Relaxed structures from a DFT study of these cases:
- interstitial He in Ir (Fm-3m)
- a neutral Ir vacancy in Ir (Fm-3m)
- He trapped at a vacancy in Ir (Fm-3m)
- He migration by the interstitial mechanism in Ir (Fm-3m)

They can include metastable forms, forms that only their symmetry keeps from distorting, and reference structures, such as a clean host or a free molecule. Many lattices were held, and may come from another functional. Learned potentials proposed many of the starting structures, and made any amorphous part.

A supercell (1 He and 108 Ir atoms), relaxed in r2SCAN:
109
Lattice="0 -11.5584 0 -11.5584 0 0 0 0 -11.5584" pbc="T T T"
Ir -1.927 -1.926 -11.557
Ir -7.637 -9.812 -9.696
Ir -9.821 -7.639 -9.711
Ir -3.849 -9.633 -9.632
Ir -0.013 -9.643 -9.636
Ir -5.742 -7.703 -9.636
Ir -1.937 -7.706 -9.632
Ir -3.852 -5.776 -9.631
Ir -0.031 -5.754 -9.634
Ir -7.699 -5.732 -9.639
Ir -5.776 -3.852 -9.631
Ir -1.93 -3.853 -9.635
Ir -9.633 -3.849 -9.632
Ir -7.706 -1.936 -9.632
Ir -3.855 -1.929 -9.634
Ir -0.001 -1.927 -9.635
Ir -9.64 -0.011 -9.635
Ir -5.755 -0.028 -9.632
Ir -1.927 -0.001 -9.635
He -8.142 -8.081 -9.216
Ir -11.557 -11.557 -7.71
Ir -9.628 -9.631 -7.709
Ir -5.769 -9.639 -7.7
Ir -1.927 -9.635 -7.703
Ir -3.849 -7.706 -7.705
Ir -0.011 -7.703 -7.697
Ir -9.636 -5.772 -7.702
Ir -5.762 -5.762 -7.7
Ir -1.932 -5.771 -7.703
Ir -7.706 -3.849 -7.705
Ir -3.845 -3.845 -7.705
Ir -0.003 -3.849 -7.707
Ir -9.635 -1.927 -7.703
Ir -5.771 -1.932 -7.703
Ir -1.921 -1.922 -7.711
Ir -7.703 -0.011 -7.697
Ir -3.848 -0.004 -7.706
Ir -7.627 -7.644 -7.519
Ir -9.629 -11.557 -5.781
Ir -1.925 -11.557 -5.782
Ir -11.557 -9.629 -5.781
Ir -7.702 -9.643 -5.766
Ir -3.848 -9.632 -5.776
Ir -9.64 -7.703 -5.769
Ir -1.926 -7.703 -5.78
Ir -7.705 -5.754 -5.75
Ir -3.845 -5.775 -5.774
Ir -0.002 -5.777 -5.777
Ir -9.631 -3.849 -5.777
Ir -5.775 -3.846 -5.774
Ir -1.925 -3.849 -5.779
Ir -11.556 -1.925 -5.782
Ir -7.703 -1.927 -5.779
Ir -3.849 -1.926 -5.778
Ir -5.776 -0.004 -5.776
Ir -5.754 -7.705 -5.748
Ir -11.557 -11.557 -3.855
Ir -9.635 -9.636 -3.853
Ir -1.921 -9.627 -3.858
Ir -3.854 -7.704 -3.851
Ir 0 -7.704 -3.854
Ir -1.926 -5.782 -3.854
Ir -7.703 -3.853 -3.85
Ir -3.849 -3.849 -3.851
Ir -0.001 -3.849 -3.855
Ir -9.627 -1.921 -3.859
Ir -5.781 -1.927 -3.853
Ir -1.925 -1.925 -3.855
Ir -7.703 -0.001 -3.853
Ir -3.849 -0.002 -3.854
Ir -5.771 -9.636 -3.847
Ir -7.707 -7.706 -3.843
Ir -9.635 -5.771 -3.849
Ir -5.773 -5.773 -3.845
Ir -7.706 -9.633 -1.931
Ir -3.846 -9.633 -1.934
Ir -0.004 -9.632 -1.932
Ir -9.633 -7.706 -1.931
Ir -5.776 -7.707 -1.927
Ir -1.93 -7.704 -1.926
Ir -7.707 -5.776 -1.928
Ir -3.853 -5.78 -1.927
Ir -0.006 -5.775 -1.935
Ir -5.779 -3.852 -1.927
Ir -9.634 -3.845 -1.935
Ir -1.929 -3.849 -1.931
Ir -7.704 -1.929 -1.925
Ir -3.849 -1.928 -1.93
Ir -0.001 -1.925 -1.931
Ir -9.632 -0.004 -1.932
Ir -5.775 -0.006 -1.933
Ir -1.926 -0.001 -1.931
Ir -9.638 -9.638 -0.01
Ir -5.764 -9.638 -0.016
Ir -1.932 -9.635 -0.009
Ir -7.701 -7.702 -0.041
Ir -3.853 -7.707 -0.003
Ir -0.032 -7.705 -0.026
Ir -9.639 -5.761 -0.019
Ir -5.78 -5.781 0.001
Ir -1.935 -5.773 -0.007
Ir -7.707 -3.851 -0.005
Ir -3.853 -3.852 0
Ir -0.006 -3.845 -0.005
Ir -9.635 -1.931 -0.009
Ir -5.773 -1.934 -0.006
Ir -7.706 -0.028 -0.025
Ir -3.846 -0.006 -0.004
Ir -0.003 -0.003 -0.003

A supercell (1 He and 108 Ir atoms), relaxed in r2SCAN:
109
Lattice="0 -11.5584 0 -11.5584 0 0 0 0 -11.5584" pbc="T T T"
Ir -11.556 -11.556 -11.554
Ir -7.709 -7.709 -11.552
Ir -5.777 -5.777 -11.553
Ir -3.851 -3.852 -11.55
Ir -1.923 -1.924 -11.554
Ir -1.919 -11.555 -9.628
Ir -7.491 -9.749 -9.648
Ir -3.835 -9.626 -9.628
Ir -0.02 -9.627 -9.628
Ir -5.768 -7.698 -9.629
Ir -1.927 -7.702 -9.628
Ir -9.747 -7.492 -9.646
Ir -7.697 -5.769 -9.629
Ir -3.851 -5.777 -9.629
Ir -0.027 -5.733 -9.629
Ir -5.777 -3.851 -9.629
Ir -9.626 -3.835 -9.628
Ir -1.924 -3.843 -9.629
Ir -11.554 -1.919 -9.628
Ir -7.701 -1.928 -9.628
Ir -3.843 -1.924 -9.629
Ir -9.627 -0.021 -9.628
Ir -5.733 -0.027 -9.629
He -9.126 -9.128 -9.527
Ir -5.749 -9.634 -7.68
Ir -1.923 -9.626 -7.7
Ir -7.712 -7.711 -7.704
Ir -3.847 -7.699 -7.697
Ir -0.011 -7.692 -7.689
Ir -5.778 -5.778 -7.704
Ir -1.931 -5.768 -7.699
Ir -9.634 -5.749 -7.68
Ir -3.852 -3.853 -7.707
Ir -7.699 -3.847 -7.697
Ir -0.004 -3.839 -7.697
Ir -9.626 -1.924 -7.7
Ir -5.768 -1.931 -7.699
Ir -1.925 -1.925 -7.702
Ir -7.692 -0.011 -7.689
Ir -3.839 -0.005 -7.697
Ir -0.001 -0.001 -7.7
Ir -9.669 -9.669 -7.566
Ir -1.924 -11.556 -5.772
Ir -7.696 -9.629 -5.769
Ir -3.845 -9.631 -5.774
Ir -0.012 -9.625 -5.759
Ir -9.629 -7.697 -5.768
Ir -5.777 -7.706 -5.777
Ir -1.93 -7.7 -5.768
Ir -7.705 -5.777 -5.777
Ir -3.851 -5.777 -5.776
Ir -0.001 -5.77 -5.769
Ir -5.776 -3.852 -5.776
Ir -9.631 -3.845 -5.774
Ir -1.926 -3.847 -5.773
Ir -11.556 -1.925 -5.772
Ir -7.699 -1.93 -5.768
Ir -3.847 -1.927 -5.773
Ir -9.625 -0.012 -5.759
Ir -5.77 -0.001 -5.769
Ir -3.858 -7.707 -3.85
Ir -7.706 -3.859 -3.851
Ir -3.846 -11.553 -3.849
Ir -9.627 -9.627 -3.847
Ir -5.773 -9.631 -3.849
Ir -1.918 -9.629 -3.849
Ir -7.698 -7.698 -3.849
Ir -0.005 -7.699 -3.848
Ir -9.631 -5.773 -3.849
Ir -5.778 -5.778 -3.849
Ir -1.928 -5.773 -3.849
Ir -3.85 -3.851 -3.849
Ir -11.553 -3.847 -3.849
Ir -9.629 -1.919 -3.849
Ir -5.772 -1.928 -3.849
Ir -1.925 -1.926 -3.849
Ir -7.698 -0.005 -3.848
Ir 0 -0.001 -3.847
Ir -1.922 -11.555 -1.925
Ir -7.698 -9.628 -1.927
Ir -3.844 -9.631 -1.924
Ir -0.006 -9.625 -1.932
Ir -9.628 -7.699 -1.927
Ir -5.776 -7.705 -1.922
Ir -1.931 -7.699 -1.932
Ir -7.705 -5.777 -1.922
Ir -3.852 -5.776 -1.924
Ir -0.001 -5.769 -1.93
Ir -5.776 -3.852 -1.924
Ir -9.631 -3.844 -1.924
Ir -1.926 -3.847 -1.926
Ir -11.555 -1.923 -1.925
Ir -7.699 -1.931 -1.932
Ir -3.846 -1.927 -1.926
Ir -9.625 -0.006 -1.932
Ir -5.769 -0.002 -1.93
Ir -9.653 -9.654 -0.093
Ir -5.744 -9.633 -0.023
Ir -1.922 -9.626 0.001
Ir -3.845 -7.699 -0.002
Ir -0.014 -7.693 -0.013
Ir -1.931 -5.768 0
Ir -9.633 -5.744 -0.022
Ir -7.699 -3.846 -0.002
Ir -0.004 -3.838 -0.002
Ir -9.625 -1.923 0.001
Ir -5.768 -1.932 0
Ir -7.692 -0.015 -0.013
Ir -3.838 -0.004 -0.002

A supercell (1 He and 107 Ir atoms), relaxed in r2SCAN:
108
Lattice="0 -11.5584 0 -11.5584 0 0 0 0 -11.5584" pbc="T T T"
Ir -7.708 -9.634 -9.633
Ir -3.851 -9.634 -9.633
Ir 0 -9.64 -9.639
Ir -9.633 -7.709 -9.633
Ir -5.779 -7.706 -9.631
Ir -1.926 -7.709 -9.633
Ir -7.704 -5.78 -9.631
Ir -3.853 -5.78 -9.63
Ir 0 -5.781 -9.632
Ir -9.633 -3.852 -9.633
Ir -5.779 -3.855 -9.63
Ir -1.926 -3.852 -9.633
Ir -7.707 -1.927 -9.633
Ir -3.851 -1.927 -9.633
Ir 0 -1.919 -9.64
Ir -9.64 -0.001 -9.64
Ir -5.779 -0.001 -9.632
Ir -1.918 -0.001 -9.64
Ir -9.633 -9.634 -7.708
Ir -5.779 -9.632 -7.705
Ir -1.926 -9.634 -7.708
Ir -7.707 -7.708 -7.707
Ir -3.852 -7.708 -7.707
Ir 0 -7.708 -7.707
Ir -9.63 -5.78 -7.705
Ir -5.779 -5.781 -7.706
Ir -1.928 -5.78 -7.704
Ir -7.707 -3.853 -7.707
Ir -3.852 -3.853 -7.707
Ir 0 -3.853 -7.708
Ir -9.633 -1.927 -7.708
Ir -5.779 -1.929 -7.704
Ir -1.926 -1.927 -7.708
Ir -7.707 -0.001 -7.707
Ir -3.851 -0.001 -7.708
Ir 0 -0.002 -7.734
Ir -7.705 -9.631 -5.78
Ir -3.853 -9.631 -5.779
Ir 0 -9.632 -5.78
Ir -9.63 -7.705 -5.779
Ir -5.779 -7.706 -5.779
Ir -1.928 -7.705 -5.78
Ir -7.705 -5.78 -5.78
Ir -3.853 -5.78 -5.779
Ir 0.001 -5.78 -5.779
Ir -9.63 -3.854 -5.779
Ir -5.779 -3.854 -5.779
Ir -1.928 -3.855 -5.78
Ir -7.704 -1.929 -5.779
Ir -3.853 -1.929 -5.779
Ir 0 -1.928 -5.779
Ir -9.632 -0.001 -5.779
Ir -5.779 -0.001 -5.78
Ir -1.926 -0.001 -5.779
Ir -9.633 -9.634 -3.851
Ir -5.779 -9.631 -3.854
Ir -1.926 -9.634 -3.851
Ir -7.707 -7.708 -3.852
Ir -3.852 -7.708 -3.852
Ir 0.001 -7.709 -3.852
Ir -9.63 -5.78 -3.854
Ir -5.779 -5.78 -3.853
Ir -1.928 -5.781 -3.854
Ir -7.707 -3.853 -3.852
Ir -3.852 -3.853 -3.852
Ir 0 -3.852 -3.851
Ir -9.633 -1.927 -3.851
Ir -5.779 -1.929 -3.854
Ir -1.926 -1.927 -3.851
Ir -7.707 -0.001 -3.852
Ir -3.851 -0.001 -3.851
Ir 0 -0.002 -3.825
Ir -7.708 -9.634 -1.926
Ir -3.851 -9.634 -1.926
Ir 0 -9.641 -1.919
Ir -9.633 -7.709 -1.926
Ir -5.779 -7.706 -1.928
Ir -1.925 -7.709 -1.926
Ir -7.705 -5.78 -1.928
Ir -3.854 -5.78 -1.928
Ir 0 -5.78 -1.927
Ir -9.633 -3.852 -1.926
Ir -5.779 -3.855 -1.928
Ir -1.926 -3.852 -1.926
Ir -7.707 -1.927 -1.926
Ir -3.851 -1.927 -1.926
Ir 0 -1.919 -1.918
Ir -9.64 -0.001 -1.918
Ir -5.779 -0.001 -1.927
Ir -1.918 -0.001 -1.918
He -11.555 -11.557 0.001
Ir -9.64 -9.64 0
Ir -5.779 -9.633 0
Ir -1.917 -9.641 0
Ir -7.707 -7.708 0
Ir -3.851 -7.708 0
Ir 0 -7.735 0
Ir -9.632 -5.78 0
Ir -5.779 -5.781 0
Ir -1.926 -5.78 0
Ir -7.707 -3.852 0
Ir -3.85 -3.851 0
Ir 0 -3.826 0
Ir -9.64 -1.919 0
Ir -5.779 -1.928 0
Ir -1.918 -1.919 0
Ir -7.733 -0.001 -0.001
Ir -3.826 -0.001 0
